Relaxed crystal structures

Mo3TcC4 (P-6m2), relaxed in r2SCAN:
{"group": "P-6m2", "cell": {"a": 5.794, "c": 2.803}, "sites": [["Tc", "1a", 0, 0, 0], ["Mo", "3j", 0.5003, 0.4997, 0], ["C", "1f", "2/3", "1/3", 0.5], ["C", "3k", 0.1656, 0.8344, 0.5]]}

WMoC2 (Imm2), relaxed in r2SCAN:
{"group": "Imm2", "cell": {"a": 2.912, "b": 5.653, "c": 5.043}, "sites": [["Mo", "2a", 0, 0, 0], ["W", "2b", 0, 0.5, 0.0024], ["C", "4d", 0, 0.2491, 0.3345]]}

Mo2TcC3 (P-62m), relaxed in r2SCAN:
{"group": "P-62m", "cell": {"a": 5.014, "c": 2.797}, "sites": [["Tc", "1a", 0, 0, 0], ["Mo", "2c", "1/3", "2/3", 0], ["C", "3g", 0.332, 0, 0.5]]}

Ho3SnC (Pm-3m), relaxed in PBEsol:
{"group": "Pm-3m", "cell": {"a": 4.795}, "sites": [["Sn", "1a", 0, 0, 0], ["C", "1b", 0.5, 0.5, 0.5], ["Ho", "3c", 0, 0.5, 0.5]]}

W2MoC3 (P-62m), relaxed in r2SCAN:
{"group": "P-62m", "cell": {"a": 5.042, "c": 2.831}, "sites": [["Mo", "1a", 0, 0, 0], ["W", "2c", "1/3", "2/3", 0], ["C", "3g", 0.3357, 0, 0.5]]}

W2MoC3 (R32), relaxed in r2SCAN:
{"group": "R32", "cell": {"a": 5.041, "c": 8.492}, "sites": [["Mo", "3a", 0, 0, 0], ["W", "6c", 0, 0, 0.3331], ["C", "9e", 0.3317, 0, 0.5]]}

W2MoC3 (P63/mmc), relaxed in r2SCAN:
{"group": "P6_3/mmc", "cell": {"a": 2.913, "c": 17.053}, "sites": [["Mo", "2a", 0, 0, 0], ["W", "4e", 0, 0, 0.1666], ["C", "2c", "1/3", "2/3", 0.25], ["C", "4f", "1/3", "2/3", 0.085]]}
